Relaxed point defects in ScAl (R-3m)

Each is one defect in a periodic cell, named by the atoms that it adds and removes. Nearby atoms may have rearranged, and its site needn't be the most stable one. Unless it was free, the lattice is the bulk crystal's, which may come from another functional.

One Sc vacancy (Al30Sc29, net moment 8.6 μB), relaxed in r2SCAN:
59
Lattice="8.137 -4.6979 0 -8.137 -4.6979 0 -2.7123 -1.566 -15.4" pbc="T T T"
Al -5.427 -6.253 -15.382
Al 0.008 -6.271 -15.382
Al -2.718 -1.569 -15.381
Sc -2.713 -7.83 -14.902
Sc 0 -3.133 -14.902
Sc -5.424 -3.132 -14.813
Al -5.425 -7.853 -13.174
Al -9.473 -5.469 -13.176
Al -1.376 -5.47 -13.174
Al 0.022 -7.848 -13.137
Al -6.786 -5.452 -13.137
Al -4.066 -5.453 -13.136
Al 1.382 -5.493 -13.136
Al 4.041 -5.493 -13.135
Al -2.737 -3.149 -13.135
Sc -2.714 -7.83 -11.893
Sc -0.001 -3.134 -11.893
Sc -5.425 -3.132 -11.621
Sc -5.425 -6.311 -10.476
Sc -0.041 -6.241 -10.476
Sc -2.672 -1.543 -10.475
Sc -8.178 -4.722 -10.428
Sc -2.672 -4.721 -10.426
Sc 2.712 -4.651 -10.426
Sc -2.714 -7.832 -9.064
Sc -0.002 -3.132 -9.064
Al -5.425 -7.83 -7.713
Al -0.026 -7.83 -7.728
Al -9.493 -5.481 -7.713
Al -6.794 -5.503 -7.728
Al -4.056 -5.503 -7.725
Al -1.356 -5.481 -7.713
Al 1.344 -5.459 -7.725
Al 4.081 -5.459 -7.724
Al -2.687 -3.132 -7.724
Sc -5.425 -3.132 -6.757
Sc -2.711 -7.83 -6.315
Sc 0.001 -3.131 -6.315
Sc -5.425 -6.261 -4.994
Sc 0.002 -6.266 -4.994
Sc -2.712 -1.566 -4.988
Sc -8.135 -4.697 -4.943
Sc -2.712 -4.698 -4.941
Sc 2.713 -4.698 -4.941
Sc -5.424 -3.132 -3.59
Sc -2.712 -7.828 -3.506
Sc 0.002 -3.132 -3.506
Al 0.009 -7.812 -2.227
Al -6.761 -5.482 -2.227
Al -4.088 -5.48 -2.227
Al -1.339 -5.489 -2.208
Al 1.347 -5.498 -2.227
Al 4.084 -5.498 -2.222
Al -2.72 -3.11 -2.222
Al 2.714 -3.113 -2.208
Al -1.376 -0.794 -2.202
Sc -2.712 -7.834 -0.479
Sc -5.422 -3.13 -0.497
Sc -0.003 -3.13 -0.479
